Relaxed surfaces of WVTe4 (Pmn21)

Miller indices refer to the conventional cell with roughly a = 3.5 Å, b = 6.4 Å, c = 13.5 Å. A slab's termination, or an adsorbate's site, needn't be the most stable one. Unless it was free, the lattice is the bulk crystal's, which may come from another functional.

A (001) slab (16 Te, 4 V and 4 W atoms), relaxed in r2SCAN+rVV10 with the first 8 atoms held:
24
Lattice="3.4917 0 0 0 12.7437 0 0 0 25.5183" pbc="T T F"
Te 1.746 1.964 10.78
Te 1.746 8.335 10.78
Te 0 5.228 11.414
Te 0 11.599 11.414
Te 0 2.158 14.104
Te 0 8.53 14.104
Te 1.746 5.336 14.79
Te 1.746 11.708 14.79
Te 1.746 4.188 7.37
Te 1.746 10.559 7.37
Te 0 1.028 8.012
Te 0 7.4 8.012
W 0 3.555 9.326
W 0 9.926 9.326
V 1.746 5.841 9.492
V 1.746 12.213 9.492
W 1.746 2.82 16.041
W 1.746 9.192 16.041
V 0 0.529 16.207
V 0 6.901 16.207
Te 0 4.4 17.567
Te 0 10.772 17.567
Te 1.746 1.15 18.143
Te 1.746 7.522 18.143

A (110) slab (64 Te, 16 V and 16 W atoms), relaxed in r2SCAN+rVV10:
96
Lattice="13.4677 0 0 0 14.5317 0 0 0 27.4194" pbc="T T F"
Te 0.446 3.033 7.15
Te 1.666 6.656 7.083
Te 0.446 10.299 7.15
Te 1.666 13.921 7.083
Te 6.168 0.991 8.454
Te 5.129 4.665 8.478
Te 6.168 8.257 8.454
Te 5.129 11.93 8.478
W 0.199 5.284 8.713
W 0.199 12.55 8.713
V 0.284 0.797 8.766
V 0.284 8.063 8.766
Te 12.102 3.034 9.379
Te 11.579 6.723 9.357
Te 12.102 10.3 9.379
Te 11.579 13.989 9.357
V 6.69 3.185 9.881
V 6.69 10.451 9.881
W 6.599 6.111 10.108
W 6.599 13.377 10.108
Te 2.158 1.274 10.43
Te 2.158 8.54 10.43
Te 1.857 4.793 10.621
Te 1.857 12.059 10.621
Te 8.245 0.978 10.698
Te 8.701 4.591 10.689
Te 8.245 8.244 10.698
Te 8.701 11.856 10.689
W 0.084 6.945 11.249
W 0.084 14.211 11.249
V 0.238 2.698 11.694
V 0.238 9.964 11.694
Te 4.764 6.461 11.882
Te 4.764 13.727 11.882
Te 5.289 2.764 11.954
Te 5.289 10.029 11.954
Te 11.62 1.173 12.406
Te 11.62 8.439 12.406
Te 12.146 4.791 12.454
Te 12.146 12.057 12.454
V 6.871 4.951 12.744
V 6.871 12.216 12.744
W 6.75 0.597 13.093
W 6.75 7.863 13.093
Te 2.095 2.882 13.598
Te 1.566 6.482 13.611
Te 2.095 10.147 13.598
Te 1.566 13.747 13.611
Te 8.3 2.747 13.808
Te 8.829 6.347 13.821
Te 8.3 10.013 13.808
Te 8.829 13.613 13.821
W 0.016 1.366 14.326
W 0.016 8.631 14.326
V 0.138 4.278 14.675
V 0.138 11.544 14.675
Te 4.887 0.79 15.013
Te 5.412 4.437 14.966
Te 4.887 8.056 15.013
Te 5.412 11.703 14.966
Te 11.498 2.767 15.537
Te 12.023 6.465 15.465
Te 11.498 10.033 15.537
Te 12.023 13.731 15.465
V 6.972 6.531 15.725
V 6.972 13.796 15.725
W 6.818 2.283 16.17
W 6.818 9.549 16.17
Te 1.511 0.985 16.721
Te 1.967 4.638 16.731
Te 1.511 8.251 16.721
Te 1.967 11.904 16.731
Te 8.591 4.436 16.798
Te 8.591 11.701 16.798
Te 8.892 0.689 16.989
Te 8.892 7.955 16.989
W 13.332 3.117 17.311
W 13.332 10.383 17.311
V 13.424 6.043 17.538
V 13.424 13.309 17.538
Te 5.368 6.194 18.041
Te 5.368 13.46 18.041
Te 4.845 2.505 18.062
Te 4.845 9.771 18.062
V 7.018 1.166 18.653
W 6.933 3.945 18.706
V 7.018 8.431 18.653
W 6.933 11.211 18.706
Te 11.862 4.564 18.942
Te 11.862 11.83 18.942
Te 12.902 0.972 18.965
Te 12.902 8.238 18.965
Te 8.4 2.573 20.337
Te 7.18 6.196 20.27
Te 8.4 9.839 20.337
Te 7.18 13.462 20.27

A (112) slab (64 Te, 16 V and 16 W atoms), relaxed in r2SCAN+rVV10 with the first 28 atoms held:
96
Lattice="14.5317 0 0 3.3559 14.7947 0 0 0 26.6648" pbc="T T F"
V 0.927 1.946 11.746
V 8.193 1.946 11.746
W 5.355 1.608 12.071
W 12.621 1.608 12.071
Te 8.444 13.868 12.945
Te 15.71 13.868 12.945
Te 7.776 10.17 13.048
Te 15.042 10.17 13.048
W 5.535 8.521 13.136
W 12.801 8.521 13.136
Te 4.818 14.491 13.232
Te 12.084 14.491 13.232
Te 4.075 10.763 13.276
Te 11.34 10.763 13.276
Te 3.115 2.625 13.372
Te 10.381 2.625 13.372
Te 4.125 6.245 13.439
Te 11.39 6.245 13.439
V 2.698 8.499 13.605
V 9.964 8.499 13.605
Te 6.816 3.187 13.669
Te 14.082 3.187 13.669
Te 7.751 6.872 13.72
Te 15.017 6.872 13.72
V 6.515 0.679 14.534
V 13.781 0.679 14.534
W 3.677 0.341 14.859
W 10.943 0.341 14.859
Te 1.255 2.245 7.247
Te 8.521 2.245 7.247
Te 4.888 3.294 7.796
Te 12.153 3.294 7.796
V 2.672 2.951 9.245
V 9.938 2.951 9.245
W 7.103 2.761 9.395
W 14.368 2.761 9.395
Te 9.459 10.548 9.413
Te 16.725 10.548 9.413
Te 5.772 11.738 10.017
Te 13.038 11.738 10.017
Te 6.703 0.288 10.108
Te 13.968 0.288 10.108
Te 3.156 0.753 10.409
Te 10.422 0.753 10.409
Te 5.779 7.494 10.56
Te 13.044 7.494 10.56
W 7.196 9.666 10.628
W 14.461 9.666 10.628
Te 4.938 3.964 10.653
Te 12.204 3.964 10.653
Te 1.306 4.47 10.82
Te 8.572 4.47 10.82
Te 2.241 7.992 10.849
Te 9.507 7.992 10.849
V 4.419 9.724 10.94
V 11.685 9.724 10.94
Te 6.723 12.548 15.725
Te 13.989 12.548 15.725
W 3.915 7.304 15.89
W 11.181 7.304 15.89
Te 6.072 9.006 15.861
Te 13.338 9.006 15.861
Te 3.037 13.115 15.891
Te 10.303 13.115 15.891
Te 2.414 9.518 16.062
Te 9.68 9.518 16.062
Te 1.418 1.608 16.207
Te 8.684 1.608 16.207
Te 2.517 4.99 16.253
Te 9.783 4.99 16.253
V 8.298 7.279 16.282
V 15.564 7.279 16.282
Te 6.089 5.521 16.4
Te 13.355 5.521 16.4
Te 5.183 1.903 16.533
Te 12.449 1.903 16.533
V 8.083 14.256 17.193
V 15.349 14.256 17.193
W 5.323 14.128 17.263
W 12.589 14.128 17.263
W 2.333 5.931 18.649
W 9.598 5.931 18.649
Te 4.353 7.785 18.703
Te 11.619 7.785 18.703
Te 3.083 13.583 18.726
Te 10.349 13.583 18.726
V 6.427 5.965 18.892
V 13.692 5.965 18.892
Te 8.031 8.067 18.92
Te 15.297 8.067 18.92
Te 3.361 0.039 19.319
Te 10.627 0.039 19.319
Te 8.107 4.014 19.585
Te 15.373 4.014 19.585
Te 4.37 4.642 19.937
Te 11.635 4.642 19.937

A (011) slab (32 Te, 8 V and 8 W atoms), relaxed in r2SCAN+rVV10 with the first 20 atoms held:
48
Lattice="3.4917 0 0 0 29.798 0 0 0 26.5855" pbc="T T F"
V 1.746 1.715 11.318
V 1.746 16.614 11.318
W 1.746 9.388 11.385
W 1.746 24.287 11.385
Te 0 14.612 11.588
Te 0 29.511 11.588
Te 0 3.681 12.122
Te 0 18.58 12.122
Te 1.746 11.607 13.13
Te 1.746 26.506 13.13
Te 0 8.748 13.456
Te 0 23.647 13.456
Te 1.746 1.615 14.126
Te 1.746 16.514 14.126
Te 1.746 5.66 14.701
Te 1.746 20.559 14.701
W 0 3.622 14.944
W 0 18.521 14.944
V 0 10.982 15.159
V 0 25.881 15.159
Te 1.746 8.41 7.339
Te 1.746 23.309 7.339
Te 1.746 14.037 7.971
Te 1.746 28.936 7.971
Te 1.746 2.831 8.811
Te 1.746 17.73 8.811
W 0 0.819 9.195
W 0 15.718 9.195
V 0 8.345 9.38
V 0 23.244 9.38
Te 0 10.91 9.967
Te 0 25.809 9.967
Te 1.746 6.78 10.669
Te 1.746 21.679 10.669
Te 0 13.61 15.894
Te 0 28.509 15.894
Te 1.746 9.506 16.58
Te 1.746 24.405 16.58
V 1.746 4.499 17.042
V 1.746 19.398 17.042
W 1.746 12.064 17.231
W 1.746 26.963 17.231
Te 0 2.493 17.407
Te 0 17.392 17.407
Te 0 6.186 18.218
Te 0 21.085 18.218
Te 0 12.08 19.294
Te 0 26.979 19.294

A (012) slab (32 Te, 8 V and 8 W atoms, net moment 0.2 μB), relaxed in r2SCAN+rVV10 with the first 32 atoms held:
48
Lattice="3.4917 0 0 0 18.5414 0 0 0 35.7383" pbc="T T F"
Te 1.746 3.807 11.998
W 1.746 10.699 12.317
Te 1.746 8.03 12.549
Te 1.746 18.324 12.708
W 0 1.945 12.862
Te 1.746 13.351 13.285
Te 0 10.734 14.483
V 1.746 3.385 14.637
Te 0 5.503 14.79
Te 0 16.044 15.133
V 0 13.386 15.409
Te 0 1.566 15.514
Te 1.746 8.186 16.627
W 1.746 15.079 16.945
Te 1.746 12.41 17.177
Te 1.746 4.163 17.336
W 0 6.324 17.491
Te 1.746 17.73 17.914
Te 0 15.114 19.112
V 1.746 7.765 19.265
Te 0 9.883 19.418
Te 0 1.882 19.762
V 0 17.766 20.037
Te 0 5.945 20.143
Te 1.746 12.566 21.255
W 1.746 0.917 21.573
Te 1.746 16.789 21.805
Te 1.746 8.542 21.964
W 0 10.704 22.119
Te 1.746 3.568 22.542
Te 0 0.952 23.74
V 1.746 12.144 23.893
Te 1.746 17.795 7.293
Te 1.746 14.044 7.657
W 0 16.015 8.295
Te 1.746 8.393 8.853
V 1.746 17.576 10.035
Te 0 1.184 10.114
Te 0 11.67 10.479
V 0 9.053 10.789
Te 0 15.739 10.913
Te 0 6.338 24.488
Te 0 14.093 24.517
V 0 3.619 24.626
Te 0 10.332 24.808
W 1.746 5.299 26.244
Te 1.746 2.663 26.425
Te 0 5.995 28.192

A (010) slab (16 Te, 4 V and 4 W atoms), relaxed in r2SCAN+rVV10:
24
Lattice="3.4917 0 0 0 13.4677 0 0 0 29.5546" pbc="T T F"
Te 1.746 0.953 7.224
V 0 13.445 9.014
Te 1.746 11.458 9.498
Te 1.746 5.604 10.088
Te 0 2.024 10.656
W 1.746 0.033 11.27
W 0 6.606 11.908
Te 1.746 8.589 12.385
Te 0 11.991 12.817
Te 0 4.619 13.638
Te 1.746 1.287 13.799
V 1.746 6.558 14.24
V 0 13.292 15.318
Te 0 8.021 15.759
Te 1.746 11.353 15.92
Te 1.746 5.258 16.741
Te 0 1.855 17.172
W 1.746 13.34 17.65
W 0 6.768 18.288
Te 1.746 8.758 18.903
Te 0 12.339 19.469
Te 0 4.725 20.06
V 1.746 6.712 20.544
Te 0 7.687 22.334

A (120) slab (80 Te, 20 V and 20 W atoms), relaxed in r2SCAN+rVV10:
120
Lattice="13.4677 0 0 0 18.9068 0 0 0 26.1656" pbc="T T F"
Te 5.406 3.878 6.67
Te 5.406 13.332 6.67
Te 1.6 7.874 7.432
Te 1.6 17.327 7.432
Te 7.803 7.873 7.553
Te 7.803 17.326 7.553
Te 5.597 0.282 8.094
W 6.674 5.587 8.113
Te 5.597 9.736 8.094
W 6.674 15.04 8.113
Te 12.467 2.475 8.206
Te 12.467 11.928 8.206
Te 1.048 4.467 8.438
Te 1.048 13.92 8.438
V 6.828 2.658 8.626
V 6.828 12.111 8.626
V 0.307 0.213 8.754
V 0.307 9.667 8.754
Te 8.832 4.354 9.027
Te 8.832 13.808 9.027
W 0.115 6.952 9.387
W 0.115 16.405 9.387
Te 4.682 6.439 9.521
Te 4.682 15.892 9.521
Te 11.543 8.611 9.596
Te 11.543 18.065 9.596
Te 2.191 1.259 10.083
Te 2.191 10.712 10.083
Te 8.301 0.917 10.216
W 6.682 8.148 10.232
Te 8.301 10.37 10.216
W 6.682 17.601 10.232
V 0.15 2.937 10.743
Te 5.388 2.905 10.742
Te 11.98 5.139 10.733
V 6.889 5.319 10.723
V 0.15 12.391 10.743
Te 5.388 12.359 10.742
Te 11.98 14.592 10.733
V 6.889 14.772 10.723
W 0.033 0.055 11.335
W 0.033 9.508 11.335
Te 1.691 7.198 11.385
Te 1.691 16.651 11.385
Te 8.753 7.007 11.454
Te 8.753 16.461 11.454
Te 11.545 1.791 11.908
Te 4.82 8.984 11.89
Te 11.545 11.245 11.908
Te 4.82 18.437 11.89
Te 2.079 3.831 12.268
Te 2.079 13.285 12.268
Te 8.272 3.575 12.508
Te 8.272 13.029 12.508
W 6.775 1.253 12.591
W 6.775 10.706 12.591
V 0.116 5.494 12.941
V 0.116 14.947 12.941
Te 5.393 5.511 12.994
Te 5.393 14.964 12.994
V 6.85 7.841 13.225
Te 12.127 7.823 13.172
V 6.85 17.294 13.225
Te 12.127 17.277 13.172
W 0.041 2.628 13.575
W 0.041 12.082 13.575
Te 1.538 0.306 13.657
Te 1.538 9.759 13.657
Te 8.813 0.05 13.897
Te 8.813 9.503 13.897
Te 4.811 2.09 14.258
Te 11.554 4.351 14.276
Te 4.811 11.543 14.258
Te 11.554 13.804 14.276
Te 2.019 6.327 14.712
Te 2.019 15.781 14.712
W 6.767 3.826 14.83
Te 8.425 6.136 14.78
W 6.767 13.28 14.83
Te 8.425 15.59 14.78
V 6.884 0.944 15.423
Te 12.122 0.976 15.424
V 0.155 8.016 15.442
Te 5.247 8.196 15.432
V 6.884 10.397 15.423
Te 12.122 10.429 15.424
V 0.155 17.469 15.442
Te 5.247 17.649 15.432
Te 1.567 2.964 15.949
W 13.416 5.187 15.933
Te 1.567 12.418 15.949
W 13.416 14.64 15.933
Te 8.925 2.622 16.083
Te 8.925 12.075 16.083
Te 4.809 4.723 16.57
Te 11.416 6.896 16.645
Te 4.809 14.176 16.57
Te 11.416 16.349 16.645
W 6.849 6.382 16.778
W 6.849 15.836 16.778
Te 2.098 8.98 17.138
Te 2.098 18.434 17.138
V 7.041 3.668 17.412
V 7.041 13.121 17.412
V 0.094 1.223 17.539
V 0.094 10.677 17.539
Te 7.782 8.868 17.727
Te 7.782 18.321 17.727
Te 5.734 1.406 17.96
Te 5.734 10.86 17.96
Te 12.331 3.599 18.072
W 13.408 7.748 18.053
Te 12.331 13.052 18.072
W 13.408 17.201 18.053
Te 1.069 5.462 18.613
Te 1.069 14.915 18.613
Te 8.334 5.46 18.734
Te 8.334 14.914 18.734
Te 12.14 0.003 19.496
Te 12.14 9.456 19.496

A (121) slab (80 Te, 20 V and 20 W atoms), relaxed in r2SCAN+rVV10 with the first 48 atoms held:
120
Lattice="13.913 0 0 -3.5051 18.5791 0 0 0 26.9846" pbc="T T F"
Te 6.61 3.837 11.334
Te 3.535 5.206 11.349
Te 4.857 13.127 11.334
Te 1.782 14.496 11.349
V 4.484 7.773 11.615
V 2.731 17.062 11.615
Te -0.171 5.745 12.007
Te -1.924 15.034 12.007
Te 9.615 9.086 12.161
Te 7.862 18.376 12.161
Te 3.308 1.671 12.385
V 11.441 7.043 12.389
Te 1.556 10.961 12.385
V 9.688 16.333 12.389
Te 7.662 0.485 12.66
Te 5.909 9.774 12.66
W 11.711 4.219 12.858
W 9.958 13.509 12.858
Te -0.347 2.16 13.113
Te -2.1 11.45 13.113
Te 9.389 5.541 13.207
Te 7.636 14.83 13.207
W 4.754 3.704 13.404
W 3.002 12.993 13.404
Te 5.733 6.297 13.653
Te 2.658 7.666 13.668
Te 3.981 15.586 13.653
Te 0.906 16.955 13.668
V 5.36 0.943 13.933
V 3.608 10.232 13.933
Te -1.047 8.204 14.325
Te -2.8 17.494 14.325
Te 10.491 2.256 14.479
Te 8.738 11.546 14.479
V 12.317 0.213 14.707
Te 2.432 4.131 14.703
V 10.564 9.503 14.707
Te 0.68 13.42 14.703
Te 6.785 2.944 14.978
Te 5.033 12.234 14.978
W 10.834 6.678 15.176
W 9.082 15.968 15.176
Te 12.69 4.62 15.432
Te 10.937 13.909 15.432
Te 8.512 8 15.526
Te 6.76 17.29 15.526
W 3.878 6.163 15.723
W 2.125 15.453 15.723
Te 1.23 0.56 7.079
Te -0.522 9.85 7.079
Te 4.031 6.292 7.308
Te 2.279 15.582 7.308
Te 11.739 4.063 7.36
Te 9.986 13.353 7.36
Te -0.593 6.355 8.004
Te -2.345 15.644 8.004
V 13.294 2.035 8.097
V 11.541 11.324 8.097
Te 11.16 0.564 8.542
Te 9.408 9.854 8.542
Te 7.245 1.322 8.732
W 11.73 8.602 8.674
Te 5.492 10.612 8.732
W 9.978 17.892 8.674
Te 4.677 2.709 8.768
Te 2.925 11.998 8.768
W 4.665 8.125 9.012
W 2.912 17.414 9.012
V 5.292 5.352 9.475
V 3.54 14.641 9.475
Te 0.803 3.332 9.771
Te 10.353 6.467 9.784
Te -0.95 12.622 9.771
Te 8.601 15.757 9.784
V 12.324 4.595 10.085
Te 2.346 8.528 10.073
V 10.571 13.884 10.085
Te 0.593 17.817 10.073
Te 6.847 7.321 10.307
Te 5.094 16.61 10.307
W 12.623 1.733 10.569
W 10.87 11.022 10.569
Te 10.291 3.051 10.865
Te -1.069 9.004 10.945
Te 8.538 12.341 10.865
Te -2.821 18.294 10.945
W 5.598 1.274 11.116
W 3.846 10.563 11.116
Te 5.081 8.805 15.937
Te 3.328 18.095 15.937
Te 3.371 0.894 15.961
Te 1.619 10.183 15.961
V 4.475 3.36 16.236
V 2.722 12.649 16.236
Te -0.133 1.436 16.701
Te -1.886 10.726 16.701
V 11.439 2.644 16.845
V 9.686 11.933 16.845
Te 1.523 6.632 17.05
Te -0.229 15.922 17.05
Te 9.827 4.87 17.21
Te 8.074 14.16 17.21
Te 6.007 5.368 17.258
W 10.01 9.106 17.287
Te 4.254 14.657 17.258
W 8.258 18.395 17.287
W 3.176 8.613 17.634
W 1.424 17.903 17.634
Te 11.577 7.091 17.939
Te 9.825 16.381 17.939
V 3.75 5.96 18.286
V 1.997 15.25 18.286
Te 9.908 1.159 18.488
Te 8.156 10.448 18.488
Te 5.268 1.944 18.645
Te 2.854 3.466 18.558
Te 3.515 11.234 18.645
Te 1.101 12.755 18.558
Te 4.434 7.917 19.818
Te 2.681 17.206 19.818

A (122) slab (80 Te, 20 V and 20 W atoms), relaxed in r2SCAN+rVV10 with the first 48 atoms held:
120
Lattice="15.1706 0 0 -6.4291 17.7802 0 0 0 26.7789" pbc="T T F"
Te 3.249 2.057 11.369
V 0.496 5.593 11.425
Te 0.034 10.947 11.369
V -2.719 14.483 11.425
W 9.535 0.981 11.477
Te 7.003 1.904 11.491
W 6.32 9.871 11.477
Te 3.789 10.794 11.491
Te 12.177 8.24 11.813
Te 8.963 17.13 11.813
Te 8.423 8.114 11.963
Te 5.209 17.004 11.963
Te 1.401 7.731 12.744
Te -1.814 16.621 12.744
Te 5.201 7.656 12.823
Te 1.987 16.546 12.823
W 1.146 1.523 13.112
W -2.069 10.413 13.112
Te 9.79 5.01 13.229
Te -1.58 5.09 13.156
Te 6.575 13.9 13.229
Te -4.795 13.981 13.156
V 7.278 5.912 13.278
V 4.063 14.802 13.278
Te 1.642 4.219 13.591
V -1.111 7.755 13.647
Te -1.573 13.109 13.591
V -4.326 16.645 13.647
W 7.927 3.142 13.698
Te 5.396 4.066 13.712
W 4.713 12.032 13.698
Te 2.181 12.956 13.712
Te 13.785 1.511 14.035
Te 10.57 10.401 14.035
Te 10.031 1.386 14.185
Te 6.816 10.276 14.185
Te 6.809 0.927 15.044
Te 3.008 1.002 14.966
Te 3.594 9.817 15.044
Te -0.206 9.892 14.966
W -0.462 3.684 15.333
W -3.676 12.574 15.333
Te 11.983 7.252 15.378
Te 8.768 16.142 15.378
Te 8.183 7.171 15.451
V 5.67 8.073 15.499
Te 4.968 16.061 15.451
V 2.456 16.963 15.499
Te 0.915 4.254 7.064
Te -2.3 13.144 7.064
Te 8.636 3.286 8.253
Te 5.421 12.176 8.253
Te 12.649 0.483 8.359
Te 9.435 9.373 8.359
Te 1.946 0.774 8.495
Te -1.269 9.664 8.495
Te 1.434 8.675 8.833
Te -1.781 17.565 8.833
W 0.933 6.072 8.897
W -2.281 14.963 8.897
Te 9.724 5.805 9.026
Te 6.509 14.695 9.026
V 10.439 1.559 9.131
V 7.224 10.449 9.131
Te 5.308 8.636 9.205
Te 2.093 17.527 9.205
V 1.928 3.425 9.397
V -1.287 12.316 9.397
W 7.751 7.735 9.538
W 4.536 16.625 9.538
Te -1.544 6.091 9.624
Te -4.758 14.981 9.624
Te 6.626 5.367 10.516
Te 3.035 5.574 10.469
Te 3.411 14.257 10.516
Te -0.18 14.464 10.469
Te -0.09 2.836 10.902
W -0.503 8.268 10.92
Te -3.304 11.726 10.902
W -3.718 17.158 10.92
V 8.796 3.821 11.041
V 5.581 12.711 11.041
Te 11.387 2.945 11.054
Te 8.172 11.835 11.054
Te 0.288 6.457 15.818
Te -2.926 15.347 15.818
V 0.518 0.985 15.854
W 6.363 5.264 15.875
Te 3.784 6.115 15.864
V -2.697 9.875 15.854
W 3.148 14.154 15.875
Te 0.569 15.006 15.864
Te 12.162 3.682 16.33
Te 8.948 12.572 16.33
Te 8.531 3.656 16.419
Te 5.316 12.546 16.419
Te 1.541 3.144 17.139
Te -1.673 12.034 17.139
W -1.753 5.823 17.234
W -4.968 14.713 17.234
V 7.407 1.348 17.51
V 4.193 10.238 17.51
Te 9.867 0.485 17.745
Te 5.409 3.267 17.733
Te 6.652 9.375 17.745
Te 2.194 12.157 17.733
V -0.899 3.264 17.849
W 4.771 7.455 17.837
V -4.114 12.155 17.849
W 1.557 16.345 17.837
Te 13.782 0.637 17.918
Te 10.567 9.527 17.918
Te -1.985 8.445 18.319
Te -5.2 17.335 18.319
Te 6.561 5.719 18.732
Te 2.564 8.49 18.721
Te 3.347 14.609 18.732
Te -0.65 17.38 18.721
Te -0.73 5.199 19.551
Te -3.945 14.089 19.551

A (101) slab (64 Te, 16 V and 16 W atoms), relaxed in r2SCAN+rVV10 with the first 40 atoms held:
96
Lattice="12.7437 0 0 0 13.913 0 0 0 27.5847" pbc="T T F"
V 5.84 5.36 11.282
V 12.212 5.36 11.282
V 0.532 12.317 11.282
V 6.903 12.317 11.282
Te 1.964 6.61 11.606
Te 8.335 6.61 11.606
Te 4.408 13.566 11.606
Te 10.78 13.566 11.606
Te 1.035 3.535 12.612
Te 7.407 3.535 12.612
Te 5.336 10.491 12.612
Te 11.708 10.491 12.612
W 3.562 4.754 12.928
W 9.933 4.754 12.928
W 2.81 11.711 12.928
W 9.182 11.711 12.928
Te 5.228 6.785 13.455
Te 11.599 6.785 13.455
Te 1.144 13.742 13.455
Te 7.516 13.742 13.455
Te 4.214 2.432 14.13
Te 10.586 2.432 14.13
Te 2.158 9.389 14.13
Te 8.53 9.389 14.13
V 5.84 4.484 14.662
V 12.212 4.484 14.662
V 0.532 11.441 14.662
V 6.903 11.441 14.662
Te 1.964 5.733 14.986
Te 8.335 5.733 14.986
Te 4.408 12.69 14.986
Te 10.78 12.69 14.986
Te 1.035 2.658 15.992
Te 7.407 2.658 15.992
Te 5.336 9.615 15.992
Te 11.708 9.615 15.992
W 3.562 3.878 16.308
W 9.933 3.878 16.308
W 2.81 10.834 16.308
W 9.182 10.834 16.308
Te 4.231 5.301 7.099
Te 10.603 5.301 7.099
Te 2.141 12.258 7.099
Te 8.512 12.258 7.099
Te 4.118 0.474 7.735
Te 10.49 0.474 7.735
Te 2.254 7.43 7.735
Te 8.626 7.43 7.735
V 6.333 6.287 8.335
V 12.705 6.286 8.335
V 0.039 13.243 8.335
V 6.411 13.243 8.335
Te 1.123 4.189 9.161
Te 7.494 4.189 9.161
Te 5.249 11.146 9.161
Te 11.621 11.146 9.161
W 3.549 5.621 9.742
W 9.921 5.621 9.742
W 2.823 12.577 9.742
W 9.195 12.577 9.742
Te 1.193 0.769 10.151
Te 7.564 0.768 10.151
Te 5.179 7.725 10.151
Te 11.551 7.725 10.151
Te 4.277 3.288 10.722
Te 10.648 3.288 10.722
Te 2.095 10.245 10.722
Te 8.467 10.245 10.722
Te 5.267 5.846 16.909
Te 11.639 5.846 16.909
Te 1.105 12.802 16.909
Te 7.477 12.802 16.909
Te 4.369 1.547 17.434
Te 10.74 1.547 17.434
Te 2.003 8.503 17.434
Te 8.375 8.503 17.434
V 6.088 3.542 18.116
V 12.46 3.542 18.116
V 0.284 10.499 18.116
V 6.656 10.499 18.116
Te 2.008 5.183 18.395
Te 8.38 5.183 18.395
Te 4.364 12.139 18.395
Te 10.736 12.139 18.395
W 3.083 2.995 19.152
W 9.455 2.995 19.152
W 3.289 9.952 19.152
W 9.661 9.952 19.152
Te 1.115 1.575 19.877
Te 7.487 1.575 19.877
Te 5.257 8.532 19.877
Te 11.629 8.532 19.877
Te 4.895 3.738 20.734
Te 11.267 3.738 20.734
Te 1.477 10.695 20.734
Te 7.849 10.695 20.734

A (102) slab (64 Te, 16 V and 16 W atoms), relaxed in r2SCAN+rVV10 with the first 40 atoms held:
96
Lattice="12.7437 0 0 0 15.1706 0 0 0 28.3928" pbc="T T F"
Te 4.214 1.829 11.704
Te 10.586 1.829 11.704
Te 5.228 6.223 12.016
Te 11.599 6.223 12.016
Te 5.336 10.023 12.02
Te 11.708 10.023 12.02
W 2.81 11.142 12.6
W 9.182 11.142 12.6
V 5.84 3.711 12.679
V 12.212 3.711 12.679
Te 1.964 4.856 13.274
Te 8.335 4.856 13.274
Te 2.158 8.61 13.254
Te 8.53 8.61 13.254
Te 1.035 1.634 13.569
Te 7.407 1.634 13.569
Te 1.144 13.005 13.565
Te 7.516 13.005 13.565
W 3.562 2.753 14.149
W 9.933 2.753 14.149
V 0.532 10.492 14.229
V 6.903 10.492 14.229
Te 4.214 0.221 14.803
Te 10.586 0.221 14.803
Te 4.408 11.638 14.823
Te 10.78 11.638 14.823
Te 5.228 4.616 15.115
Te 11.599 4.616 15.115
Te 5.336 8.416 15.119
Te 11.708 8.416 15.119
W 2.81 9.535 15.699
W 9.182 9.535 15.699
V 5.84 2.103 15.779
V 12.212 2.103 15.779
Te 1.964 3.249 16.373
Te 8.335 3.249 16.373
Te 2.158 7.003 16.353
Te 8.53 7.003 16.353
Te 1.144 11.397 16.665
Te 7.516 11.397 16.665
Te 0.986 5.085 6.939
Te 7.358 5.085 6.939
Te 4.813 7.184 7.871
Te 11.184 7.184 7.871
W 3.01 5.498 8.41
W 9.382 5.498 8.41
Te 5.318 12.052 8.454
Te 11.69 12.052 8.454
Te 4.329 3.266 8.622
Te 10.7 3.266 8.622
Te 1.526 14.167 9.457
Te 7.898 14.167 9.457
V 5.99 5.182 9.604
V 12.362 5.182 9.604
W 3.314 12.451 9.947
W 9.686 12.451 9.947
Te 2.022 10.21 10.122
Te 8.393 10.21 10.122
Te 1.039 3.067 10.448
Te 7.41 3.067 10.448
Te 1.909 6.622 10.425
Te 8.281 6.622 10.425
W 3.515 4.353 11.045
W 9.887 4.354 11.045
V 0.355 12.113 11.124
V 6.727 12.113 11.124
Te 4.421 13.457 12.007
Te 10.792 13.457 12.007
Te 1.092 15.054 16.515
Te 7.464 15.054 16.515
W 3.55 1.266 17.099
W 9.922 1.266 17.099
V 0.527 8.899 17.354
V 6.899 8.899 17.354
Te 4.449 10.217 17.959
Te 10.821 10.217 17.959
Te 5.268 6.681 18.057
Te 11.64 6.681 18.057
Te 5.236 3 18.287
Te 11.608 3 18.287
V 6.26 0.635 18.64
V 12.632 0.635 18.64
W 2.877 8.164 18.603
W 9.249 8.164 18.603
Te 4.065 14.23 18.664
Te 10.436 14.23 18.664
Te 2.306 1.011 19.793
Te 8.678 1.011 19.793
Te 1.236 9.959 19.797
Te 7.608 9.959 19.797
V 0.073 7.65 20.1
V 6.444 7.65 20.1
Te 2.204 6.039 20.243
Te 8.576 6.039 20.243
Te 4.067 7.94 21.307
Te 10.439 7.94 21.307
